Relaxed crystal structures

Ni5Pt (Cmmm), relaxed in r2SCAN:
{"group": "Cmmm", "cell": {"a": 3.586, "b": 10.672, "c": 3.585}, "sites": [["Ni", "2a", 0, 0, 0], ["Ni", "4i", 0, 0.3287, 0], ["Ni", "4j", 0, 0.1712, 0.5], ["Pt", "2c", 0.5, 0, 0.5]]}

Ni5Zn (Cmmm), relaxed in r2SCAN:
{"group": "Cmmm", "cell": {"a": 3.515, "b": 10.533, "c": 3.514}, "sites": [["Zn", "2a", 0, 0, 0], ["Ni", "2c", 0.5, 0, 0.5], ["Ni", "4i", 0, 0.3308, 0], ["Ni", "4j", 0, 0.1693, 0.5]]}

GdPd5 (Cmmm), relaxed in r2SCAN:
{"group": "Cmmm", "cell": {"a": 4.08, "b": 12.022, "c": 4.063}, "sites": [["Gd", "2a", 0, 0, 0], ["Pd", "2c", 0.5, 0, 0.5], ["Pd", "4i", 0, 0.3295, 0], ["Pd", "4j", 0, 0.1714, 0.5]]}

USn2 (Cmmm), relaxed in r2SCAN:
{"group": "Cmmm", "cell": {"a": 4.464, "b": 15.735, "c": 4.528}, "sites": [["U", "4i", 0, 0.3532, 0], ["Sn", "2a", 0, 0, 0], ["Sn", "2c", 0.5, 0, 0.5], ["Sn", "4j", 0, 0.1848, 0.5]]}
